Relaxed structures from a DFT study of these cases:
- an O vacancy with 2 N in place of 2 O beside it near the interface of amorphous HfO2 on amorphous InGaZn4O7
- an O vacancy near the interface of amorphous HfO2 on amorphous InGaZn4O7

They can include metastable forms and reference structures, such as a clean host or a free molecule. Learned potentials proposed many of the starting structures, and made any amorphous part.

A periodic cell (Ga11Hf40In11N2O154Zn44, charge +4), relaxed in r2SCAN:
262
Lattice="11 0 0 0 11 0 0 0 26.5684" pbc="T T T"
O 4.425 8.671 0.061
O 2.993 6.495 0.602
O 10.964 7.169 0.584
In 1.446 2.595 0.878
O 6.76 8.985 0.92
O 9.693 9.527 0.924
Zn 0.092 10.857 1.028
Zn 7.326 7.136 1.132
O 1.895 10.048 1.128
O 6.171 5.577 1.326
Zn 2.865 8.413 1.339
O 5.216 0.017 1.499
Zn 5.901 1.846 1.471
O 1.318 4.555 1.482
In 7.961 10.534 1.629
Zn 4.374 5.963 1.941
Zn 3.324 0.101 2.018
O 10.816 1.613 2.021
Zn 10.122 7.923 2.217
O 7.736 1.472 2.329
O 2.599 1.855 2.466
Zn 5.509 9.177 2.494
O 5.313 3.311 2.567
O 8.839 4.134 2.676
Zn 6.878 4.38 2.721
Ga 9.251 2.371 2.795
O 8.368 7.257 2.808
O 4.218 7.814 2.766
Zn 1.422 5.178 3.265
O 3.413 5.438 3.621
O 7.016 9.944 3.589
Zn 0.94 1.813 3.712
O 0.037 6.465 3.668
In 3.669 3.213 3.772
O 10.237 9.127 3.931
O 3.942 10.512 3.871
In 8.99 5.694 4.138
Zn 5.715 0.198 4.376
O 1.654 3.505 4.437
O 9.89 1.828 4.517
Ga 3.673 7.114 4.469
O 2.159 8.287 4.529
Zn 8.155 8.684 4.527
O 7.026 4.816 4.639
Zn 10.086 10.896 4.715
Ga 0.374 7.894 4.784
O 1.221 0.256 5.038
O 4.957 2.009 5.012
Ga 2.699 10.001 5.071
Zn 6.319 3.279 5.486
O 8.175 7.133 5.692
O 5.023 7.342 5.671
O 9.937 4.879 5.868
Zn 0.92 4.588 5.95
Zn 9.465 2.99 6.119
Zn 6.449 6.062 6.118
O 8.816 10.292 6.076
O 2.194 5.931 6.447
O 5.946 10.799 6.369
Ga 1.101 1.279 6.613
O 10.989 7.83 6.569
O 7.681 2.334 6.748
Zn 5.314 8.932 6.744
Zn 4.596 1.238 6.76
O 3.309 9.503 6.755
Ga 7.63 0.414 6.933
O 0.35 2.899 6.937
O 5.285 4.43 6.88
In 9.389 6.462 7.338
Zn 10.12 9.458 7.343
O 2.771 1.087 7.356
Zn 3.62 5.154 7.494
O 0.031 0.184 7.664
Zn 1.793 7.412 7.659
O 7.559 5.406 7.971
O 6.313 8.235 8.341
Ga 2.597 10.341 8.303
In 6.509 3.529 8.424
O 5.125 1.923 8.54
O 7.647 0.171 8.75
Zn 0.592 3.782 8.727
O 10.656 5.485 8.729
O 9.365 8.294 8.762
O 1.416 8.963 8.768
O 3.442 6.769 8.883
O 2.552 4.001 8.969
Zn 3.239 2.207 9.25
Ga 0.14 0.799 9.402
Zn 4.596 8.229 9.411
O 4.163 10.129 9.421
Zn 5.736 0.395 9.537
In 6.674 6.328 9.608
O 1.963 0.623 9.731
O 10.658 2.479 9.826
In 7.687 9.229 9.787
O 5.29 4.734 10.038
In 10.912 8.829 10.304
O 7.285 2.951 10.421
O 9.999 10.797 10.411
In 3.235 5.393 10.469
Ga 10.239 5.796 10.47
Zn 8.233 1.23 10.558
O 8.385 6.005 10.863
O 5.993 7.846 10.863
O 0.501 6.981 11.082
O 6.845 10.87 11.082
O 3.953 1.803 11.188
In 3.208 10.716 11.261
Zn 5.533 3.228 11.421
O 8.894 8.77 11.533
Zn 8.318 4.151 11.62
O 10.346 4.396 11.706
O 1.451 9.632 11.746
Zn 10.643 2.431 11.776
O 2.259 4.447 12.147
O 3.627 6.726 12.163
Zn 1.97 7.842 12.301
Zn 9.295 10.515 12.313
Zn 2.615 2.55 12.373
O 4.554 9.557 12.383
Zn 8.242 7.241 12.523
N 9.027 1.486 12.569
Ga 5.114 7.764 12.567
Zn 6.324 10.551 12.873
O 0.967 1.593 12.961
Zn 0.509 5.246 13.04
N 5.107 3.834 13.205
O 7.946 4.04 13.496
Zn 3.55 5.096 13.54
O 6.519 6.886 13.461
Zn 1.031 10.614 13.588
O 1.281 6.857 13.843
O 5.113 0.639 13.933
O 9.524 6.554 13.856
O 10.216 9.844 13.911
Ga 8.947 2.563 14.206
Zn 6.347 4.916 14.236
O 7.26 9.515 14.239
O 2.329 9.298 14.254
Zn 4.121 10.022 14.348
O 2.874 2.695 14.381
Zn 10.716 7.985 14.362
O 10.669 3.878 14.456
O 4.591 8.081 14.692
Hf 4.72 2.312 14.893
Hf 0.966 2.32 15.079
Hf 9.285 5.232 15.339
O 9.909 1.479 15.442
O 3.089 5.647 15.37
Hf 2.558 7.638 15.376
Hf 8.832 10.265 15.42
O 1.393 0.437 15.484
Hf 6.568 7.859 15.485
O 7.341 5.852 15.669
O 8.345 3.485 15.936
O 5.301 4.055 15.918
O 8.527 8.331 16.134
O 0.681 7.992 16.187
O 7.581 0.628 16.303
O 4.723 1.331 16.599
O 1.72 3.265 16.725
O 10.271 9.988 16.772
O 5.869 9.297 16.865
O 5.497 6.747 17.045
O 2.959 8.935 17.035
O 9.806 5.977 17.073
Hf 1.343 10.262 17.105
Hf 3.261 4.687 17.15
Hf 8.798 2.039 17.362
Hf 6.588 4.875 17.462
Hf 5.948 0.251 17.645
Hf 10.154 7.976 17.552
Hf 4.562 8.158 18.102
O 1.979 0.759 18.181
O 10.232 3.515 18.151
O 2.894 6.339 18.176
O 10.313 1.022 18.347
O 7.391 3.172 18.337
O 4.855 4.355 18.41
Hf 0.932 2.377 18.587
O 7.708 0.62 18.809
O 7.725 6.016 18.789
O 0.422 9.309 18.805
O 8.765 8.772 18.905
O 4.823 10.062 18.946
O 2.34 3.92 19.126
Hf 9.573 5.148 19.227
O 0.149 6.694 19.157
O 5.28 1.654 19.316
Hf 9.432 10.652 19.637
O 5.618 7.56 19.786
Hf 4.231 3.343 20.093
Hf 1.797 5.766 20.054
Hf 7.687 7.725 20.253
Hf 7.251 2.15 20.36
O 8.657 3.763 20.51
Hf 4.468 0.119 20.586
O 0.696 2.112 20.581
O 2.747 7.627 20.592
Hf 1.208 8.987 20.586
O 2.497 10.485 20.677
O 9.021 1.236 20.842
O 10.978 4.723 20.769
O 9.007 6.479 20.983
O 5.926 3.584 21.107
O 10.924 10.51 21.116
O 3.421 1.817 21.204
O 3.538 5.044 21.167
O 8.405 9.612 21.28
O 6.294 0.591 21.421
Hf 10.06 2.82 21.618
Hf 4.724 7.481 21.653
Hf 1.657 0.896 21.946
O 4.796 9.542 21.866
O 6.766 8.034 22.123
O 10.992 8.056 22.08
O 1.41 5.997 22.309
Hf 10.231 5.975 22.504
O 5.758 5.976 22.617
O 7.823 2.602 22.703
Hf 6.714 10.069 22.671
O 1.743 3.215 22.944
Hf 9.992 9.95 22.929
O 10.867 1.238 23.015
Hf 6.535 4.164 22.997
O 1.582 9.773 23.042
Hf 2.923 4.702 23.109
O 10.33 4.022 23.248
O 3.597 7.404 23.346
O 8.284 5.525 23.499
Hf 1.558 7.742 23.514
O 4.625 3.569 23.644
O 8.35 10.96 23.572
O 8.882 8.335 23.794
O 2.438 1.003 23.862
Hf 7.145 7.166 24.103
O 5.753 0.698 24.25
O 10.961 6.777 24.506
O 6.124 8.974 24.464
Hf 0.544 2.542 24.553
Hf 7.74 1.538 24.666
O 2.447 5.752 24.795
O 10.799 9.759 24.841
Hf 4.079 1.963 24.874
Zn 9.135 4.193 24.912
O 7.191 3.627 25.009
O 9.527 2.214 25.147
O 5.647 6.155 25.233
Hf 1.88 10.473 25.151
O 2.16 8.436 25.32
Hf 3.948 7.187 25.434
O 2.423 2.998 25.613
Hf 9.859 8.162 25.696
O 3.722 0.135 25.829
O 10.99 4.173 25.772
O 8.178 7.084 25.936
Hf 5.6 10.248 26.029
O 0.799 0.989 26.058
O 7.344 0.389 26.311
Zn 5.954 4.476 26.281
O 5.19 2.679 26.409
Hf 1.112 5.715 26.408

A periodic cell (Ga11Hf40In11N2O154Zn44, charge +4), relaxed in r2SCAN:
262
Lattice="11 0 0 0 11 0 0 0 26.5684" pbc="T T T"
O 4.383 8.673 0.122
O 2.956 6.507 0.635
O 10.957 7.167 0.575
In 1.528 2.542 0.826
O 6.747 8.978 0.927
O 9.7 9.531 0.886
Zn 0.157 10.812 1
Zn 7.32 7.126 1.133
O 6.173 5.547 1.326
Zn 2.845 8.386 1.424
O 5.233 0.019 1.516
Zn 5.939 1.844 1.452
O 1.361 4.496 1.454
O 1.853 9.986 1.478
In 7.973 10.529 1.597
Zn 4.393 5.975 1.925
Zn 3.355 0.07 2.043
O 10.885 1.6 1.958
Zn 10.151 7.94 2.192
O 7.803 1.469 2.284
O 2.669 1.851 2.432
Zn 5.523 9.183 2.528
Ga 9.324 2.362 2.717
O 5.449 3.226 2.695
O 8.916 4.126 2.652
Zn 6.961 4.381 2.673
O 8.403 7.253 2.79
O 4.278 7.776 2.799
Zn 1.456 5.137 3.228
Zn 0.996 1.784 3.648
O 3.444 5.401 3.605
O 0.089 6.429 3.648
O 7.064 9.958 3.589
In 3.704 3.198 3.741
O 10.298 9.096 3.899
O 4.036 10.455 3.872
In 9.045 5.688 4.113
Zn 5.766 0.212 4.379
O 9.964 1.792 4.443
O 1.691 3.468 4.412
Ga 3.719 7.061 4.478
O 2.215 8.239 4.536
Zn 8.202 8.654 4.467
O 7.092 4.834 4.626
Zn 10.161 10.87 4.639
Ga 0.427 7.861 4.755
O 1.31 0.243 4.988
O 4.952 1.976 5.044
Ga 2.753 9.96 5.029
Zn 6.287 3.298 5.3
O 8.245 7.135 5.672
O 5.047 7.305 5.698
O 9.994 4.858 5.848
Zn 0.978 4.568 5.911
Zn 9.556 2.962 6.003
O 8.917 10.278 6.03
Zn 6.512 6.074 6.093
O 5.989 10.8 6.385
O 2.275 5.859 6.462
O 0.059 7.792 6.541
Ga 1.197 1.263 6.55
O 7.77 2.279 6.625
Zn 5.348 8.923 6.714
O 3.354 9.523 6.73
Zn 4.665 1.255 6.807
Ga 7.71 0.364 6.858
O 0.408 2.856 6.895
O 5.356 4.357 6.888
In 9.437 6.458 7.303
Zn 10.187 9.418 7.286
O 2.841 1.112 7.375
Zn 3.703 5.104 7.531
O 0.216 0.084 7.611
Zn 1.832 7.327 7.654
O 7.606 5.408 7.977
In 6.779 3.433 8.182
O 6.351 8.216 8.298
Ga 2.595 10.296 8.27
O 7.705 0.124 8.674
O 5.203 1.957 8.656
Zn 0.649 3.786 8.658
O 10.705 5.476 8.693
O 9.426 8.264 8.716
O 1.511 8.864 8.789
O 3.531 6.674 8.914
O 2.592 3.985 9.023
Zn 3.17 2.156 9.188
Ga 0.178 0.766 9.328
Zn 4.629 8.192 9.346
Zn 5.794 0.233 9.374
O 4.18 10.093 9.386
In 6.64 6.213 9.634
O 1.989 0.572 9.716
O 10.718 2.457 9.723
In 7.735 9.155 9.731
O 7.396 2.925 10.208
In 10.958 8.795 10.262
O 10.044 10.753 10.312
O 5.286 4.736 10.384
Ga 10.256 5.757 10.428
Zn 8.287 1.166 10.456
In 3.242 5.378 10.558
Zn 5.463 2.835 10.726
O 8.403 5.971 10.844
O 6 7.812 10.803
O 6.87 10.833 10.994
O 0.503 6.94 11.088
O 3.901 1.798 11.223
In 3.222 10.678 11.234
Zn 8.321 4.077 11.527
O 8.954 8.764 11.482
Zn 10.686 2.419 11.658
O 10.369 4.369 11.668
O 1.453 9.624 11.736
O 3.635 6.751 12.235
O 2.277 4.486 12.271
Zn 1.961 7.847 12.282
O 4.609 9.581 12.347
Zn 9.36 10.511 12.257
N 9.058 1.466 12.39
Zn 2.559 2.581 12.384
Zn 8.348 7.248 12.471
Ga 5.142 7.796 12.505
Zn 6.407 10.564 12.802
O 0.908 1.603 12.941
Zn 0.382 5.35 13.052
O 7.905 3.93 13.408
O 6.613 7.04 13.381
Zn 1 10.651 13.585
Zn 3.378 5.264 13.721
O 5.192 0.692 13.845
O 1.255 6.958 13.85
Zn 6.551 5.188 13.943
O 9.551 6.502 13.85
O 10.181 9.882 13.928
Ga 9.003 2.542 13.971
O 2.387 9.475 14.26
O 7.216 9.602 14.279
Zn 4.224 10.046 14.303
O 2.809 2.518 14.362
N 4.991 4.21 14.4
Zn 10.636 8.023 14.404
O 10.569 3.87 14.46
O 4.597 8.103 14.685
Hf 4.615 2.152 14.975
Hf 0.908 2.353 15.088
O 9.712 1.573 15.396
Hf 9.246 5.241 15.422
Hf 2.529 7.804 15.376
Hf 8.791 10.352 15.435
O 1.181 0.474 15.53
O 2.897 5.799 15.535
Hf 6.551 7.92 15.518
O 7.322 5.956 15.65
O 4.975 4.097 15.865
O 8.537 8.381 16.101
O 8.117 3.712 16.164
O 0.647 8.171 16.177
O 7.481 0.668 16.343
O 4.595 1.19 16.646
O 1.66 3.309 16.708
O 5.865 9.269 16.934
O 10.16 10.09 16.87
O 9.859 6.07 17.064
O 5.447 6.724 17.051
O 2.933 8.974 17.072
Hf 1.282 10.308 17.147
Hf 3.149 4.785 17.254
Hf 8.67 2.102 17.371
Hf 6.618 4.885 17.421
Hf 10.117 8.05 17.572
Hf 5.897 0.204 17.717
O 10.168 3.604 18.103
O 1.898 0.828 18.194
Hf 4.508 8.092 18.158
O 4.81 4.287 18.312
O 10.208 1.134 18.369
O 7.258 3.117 18.409
O 2.943 6.431 18.366
Hf 0.839 2.439 18.586
O 7.699 5.972 18.724
O 7.644 0.586 18.848
O 0.385 9.353 18.827
O 8.718 8.769 18.917
O 4.778 10.014 19.011
O 2.259 3.991 19.127
Hf 9.555 5.194 19.242
O 0.134 6.734 19.2
O 5.225 1.621 19.331
Hf 9.388 10.679 19.616
O 5.585 7.527 19.831
Hf 4.203 3.362 20.066
Hf 1.742 5.793 20.165
Hf 7.637 7.783 20.31
Hf 7.195 2.136 20.383
O 8.62 3.766 20.484
Hf 4.403 0.127 20.613
O 0.598 2.163 20.571
Hf 1.156 9.012 20.634
O 2.675 7.644 20.745
O 2.432 10.529 20.66
O 10.906 4.758 20.81
O 8.966 1.224 20.868
O 8.925 6.49 20.983
O 3.348 1.867 21.136
O 5.878 3.592 21.105
O 10.854 10.522 21.119
O 3.483 5.004 21.215
O 8.336 9.616 21.274
O 6.216 0.611 21.468
Hf 9.963 2.834 21.642
Hf 4.679 7.49 21.708
Hf 1.601 0.965 21.907
O 4.73 9.551 21.902
O 10.934 8.022 22.082
O 6.711 8.061 22.171
O 1.367 5.947 22.361
Hf 10.149 5.983 22.531
O 7.804 2.619 22.69
O 5.721 5.982 22.652
Hf 6.63 10.094 22.723
O 1.662 3.147 22.926
Hf 9.924 9.958 22.922
Hf 6.498 4.17 23.002
O 1.537 9.725 22.966
O 10.844 1.208 23.05
Hf 2.857 4.625 23.153
O 10.264 4.019 23.28
O 3.571 7.403 23.392
O 8.239 5.549 23.491
Hf 1.526 7.709 23.505
O 4.592 3.547 23.646
O 8.298 10.972 23.575
O 2.587 0.918 23.717
O 8.832 8.344 23.809
Hf 7.095 7.165 24.131
O 5.711 0.67 24.265
O 10.925 6.774 24.508
O 6.059 8.966 24.506
Hf 0.433 2.563 24.57
Hf 7.713 1.556 24.682
O 2.415 5.746 24.821
O 10.783 9.748 24.798
Hf 4.075 1.928 24.874
O 7.143 3.632 24.996
Zn 9.074 4.233 24.968
Hf 1.864 10.481 24.971
O 9.481 2.185 25.194
O 5.602 6.169 25.273
O 2.14 8.478 25.298
O 2.364 2.989 25.509
Hf 3.907 7.206 25.466
Hf 9.839 8.164 25.686
O 10.92 4.191 25.795
O 3.643 0.116 25.864
O 8.171 7.063 25.94
O 0.834 0.943 26.004
Hf 5.545 10.243 26.065
O 7.295 0.397 26.311
Zn 5.892 4.453 26.275
O 5.1 2.667 26.441
Hf 1.085 5.695 26.424

A periodic cell (Ga11Hf40In11N2O154Zn44, charge +3, net moment 1 μB), relaxed in r2SCAN:
262
Lattice="11 0 0 0 11 0 0 0 26.5684" pbc="T T T"
O 4.309 8.571 0.188
O 2.918 6.387 0.587
O 10.892 7.135 0.559
In 1.432 2.502 0.923
O 9.642 9.506 0.888
O 6.646 8.966 1.016
Zn 7.285 7.124 1.13
Zn 0.101 10.763 1.104
O 6.116 5.568 1.314
O 1.125 4.468 1.431
O 1.814 9.913 1.389
Zn 5.83 1.81 1.531
Zn 2.79 8.286 1.487
O 5.108 10.996 1.611
In 7.907 10.475 1.652
O 10.789 1.537 2.031
Zn 4.333 5.913 1.975
Zn 10.078 7.861 2.205
Zn 3.24 10.982 2.181
O 7.707 1.407 2.341
O 2.568 1.786 2.505
O 5.298 3.281 2.624
O 8.833 4.067 2.647
Zn 6.867 4.36 2.684
Zn 5.462 9.031 2.65
Ga 9.223 2.308 2.798
O 8.339 7.192 2.792
O 4.141 7.692 2.881
Zn 1.349 5.081 3.212
O 3.326 5.321 3.584
O 0.003 6.405 3.639
O 6.985 9.882 3.634
Zn 0.894 1.731 3.746
In 3.642 3.148 3.791
O 10.188 9.073 3.905
O 3.919 10.412 3.991
In 8.972 5.625 4.122
Zn 5.696 0.141 4.397
O 1.606 3.434 4.418
O 9.864 1.751 4.516
O 2.088 8.212 4.529
Zn 8.146 8.616 4.537
O 7.045 4.75 4.629
Ga 3.516 6.912 4.613
Zn 10.058 10.82 4.747
Ga 0.306 7.836 4.766
O 4.934 1.919 5.018
O 1.181 0.159 5.057
Ga 2.645 9.883 5.139
Zn 6.306 3.203 5.381
O 8.194 7.067 5.68
O 4.98 7.222 5.681
Zn 0.939 4.547 5.918
O 9.959 4.811 5.851
Zn 9.469 2.925 6.108
Zn 6.452 5.991 6.09
O 8.818 10.181 6.108
O 2.307 5.924 6.25
O 5.912 10.692 6.399
Ga 1.081 1.185 6.633
O -0.001 7.755 6.565
O 7.678 2.21 6.701
Zn 5.323 8.816 6.704
Zn 4.586 1.169 6.766
O 5.272 4.3 6.827
O 3.205 9.276 6.824
Ga 7.617 0.289 6.947
O 0.367 2.831 6.91
O 2.762 0.921 7.329
In 9.386 6.398 7.317
Zn 3.626 5.066 7.437
Zn 10.124 9.355 7.411
Zn 1.893 7.448 7.524
O 0.006 0.102 7.675
O 7.559 5.31 7.929
In 6.54 3.402 8.289
O 6.327 8.122 8.304
Ga 2.562 10.223 8.361
O 5.094 1.827 8.554
Zn 0.603 3.707 8.705
O 10.608 5.372 8.713
O 7.622 0.023 8.762
O 3.449 6.671 8.801
O 9.362 8.162 8.809
O 1.373 8.85 8.816
O 2.572 3.923 8.851
Zn 3.176 2.106 9.202
Zn 4.598 8.13 9.304
Ga 0.136 0.678 9.427
Zn 5.733 0.257 9.481
O 4.15 10.007 9.459
In 6.644 6.197 9.558
O 1.968 0.51 9.73
O 10.788 2.387 9.838
In 7.7 9.119 9.841
O 5.268 4.631 10.085
O 7.311 2.828 10.189
In 3.243 5.324 10.398
Ga 10.103 5.699 10.417
In 10.934 8.704 10.394
O 10.01 10.642 10.397
Zn 8.177 1.122 10.62
O 6.007 7.77 10.786
O 8.274 5.934 10.909
Zn 5.502 2.881 11.122
O 6.744 10.784 11.115
O 3.891 1.705 11.156
O 0.281 6.841 11.237
In 3.248 10.644 11.307
Zn 8.227 3.959 11.481
O 8.834 8.699 11.627
O 10.153 4.279 11.659
Zn 10.742 2.353 11.773
O 1.499 9.599 11.784
O 2.217 4.391 11.953
O 3.638 6.713 12.13
Zn 9.343 10.5 12.327
Zn 2.62 2.54 12.354
Ga 5.162 7.712 12.405
N 9.009 1.5 12.455
Zn 8.315 7.127 12.607
Zn 2.092 7.969 12.556
O 4.538 9.441 12.573
Zn 0.149 5.396 12.949
N 5.939 3.147 13.042
O 6.937 4.082 13.05
Zn 6.27 10.599 12.959
O 1.064 1.588 13.075
Zn 2.865 5.329 13.499
O 6.422 7.074 13.641
O 1.327 6.74 13.84
Zn 1.09 10.676 13.761
O 10.329 9.745 13.87
O 4.915 0.639 13.958
Ga 9.218 2.417 14.042
O 9.545 6.319 14.007
O 3.019 2.99 14.277
O 10.76 3.868 14.316
O 7.335 9.666 14.32
Zn 10.71 7.879 14.392
O 2.268 9.2 14.364
Zn 6.34 5.267 14.482
Zn 4.05 10.016 14.531
Hf 4.823 2.403 14.857
Hf 1.119 2.523 15.16
O 10.078 1.348 15.333
O 3.296 5.838 15.251
O 8.388 3.388 15.382
Hf 9.042 10.345 15.376
O 1.658 0.649 15.595
Hf 6.774 8.069 15.601
O 4.552 8.435 15.559
Hf 9.527 5.068 15.719
Hf 2.475 7.663 15.71
O 5.345 4.272 15.844
O 7.638 5.92 15.811
O 8.73 8.421 16.129
O 0.534 7.55 16.198
O 7.809 0.697 16.333
O 5.087 1.574 16.598
O 10.569 10.012 16.641
O 2.164 3.479 16.652
O 10.696 3.444 16.931
Hf 3.551 4.884 17.015
O 6.287 9.507 17.042
Hf 9.03 2.143 17.144
O 5.791 6.95 17.112
O 2.696 9.264 17.256
Hf 1.399 10.766 17.377
Hf 6.655 5.208 17.537
O 9.789 6.075 17.523
O 3.154 6.767 17.648
Hf 10.266 8.161 17.65
Hf 6.192 0.454 17.704
Hf 4.614 8.481 17.84
O 8.213 3.906 17.919
O 2.203 1.313 18.287
O 10.478 1.277 18.314
O 5.022 4.441 18.429
Hf 1.03 2.852 18.504
O 4.736 10.361 18.721
O 7.89 1.048 18.832
O 8.687 8.97 18.821
O 0.247 9.695 18.878
O 2.533 4.27 19.012
O 7.48 6.218 19.074
Hf 9.241 5.207 19.347
O 5.444 1.801 19.401
O 0.495 7.241 19.379
Hf 9.521 10.805 19.668
O 5.566 7.972 19.752
O 0.097 4.488 19.953
Hf 4.282 3.433 20.076
Hf 1.734 5.827 20.18
Hf 7.649 7.974 20.271
Hf 4.413 0.159 20.481
O 0.845 2.123 20.501
O 8.674 3.651 20.499
Hf 1.145 8.932 20.526
O 2.475 10.49 20.502
Hf 7.23 2.112 20.705
O 2.755 7.628 20.72
O 9.072 6.588 20.934
O 9.095 1.247 21.062
O 5.929 3.724 21.139
O 3.474 1.84 21.195
O 8.666 9.594 21.185
O 0.029 10.572 21.177
O 6.314 0.384 21.319
O 3.447 5.002 21.251
Hf 10.29 2.869 21.534
Hf 4.679 7.613 21.609
Hf 1.681 0.853 21.886
O 4.559 9.661 21.933
O 0.002 8.179 22.144
O 1.176 5.938 22.21
O 6.718 8.297 22.174
O 5.78 6.108 22.491
O 7.392 2.501 22.781
Hf 9.93 6.316 22.769
Hf 9.855 10.041 22.837
O 1.474 3.216 22.888
O 10.099 4.272 22.942
Hf 6.291 10.22 22.948
O 10.851 1.247 22.962
O 1.796 9.766 23.04
Hf 6.352 4.262 23.126
Hf 2.728 4.651 23.112
O 3.585 7.344 23.334
Hf 1.589 7.751 23.468
O 8.095 5.571 23.563
O 8.147 10.863 23.605
O 4.45 3.597 23.683
O 8.926 8.128 23.669
O 2.341 1.073 23.871
Hf 7.014 7.24 24.077
O 5.594 0.67 24.257
Hf 0.489 2.404 24.596
O 10.976 6.816 24.558
O 5.861 8.912 24.599
Hf 7.638 1.547 24.732
O 10.75 9.746 24.731
Zn 9.094 4.154 24.793
O 2.357 5.769 24.754
Hf 3.985 1.971 24.965
O 9.476 2.117 25.017
O 7.161 3.615 25.05
O 5.57 6.048 25.122
Hf 1.834 10.433 25.052
O 2.138 8.424 25.298
Hf 3.898 7.152 25.455
O 2.328 3.014 25.641
O 10.914 4.169 25.575
Hf 9.827 8.191 25.698
O 3.602 0.1 25.871
O 8.08 7.244 25.901
O 0.773 0.91 26.086
O 7.209 0.352 26.334
Zn 5.912 4.425 26.328
Hf 5.442 10.184 26.252
O 5.108 2.622 26.437
Hf 1.027 5.66 26.373
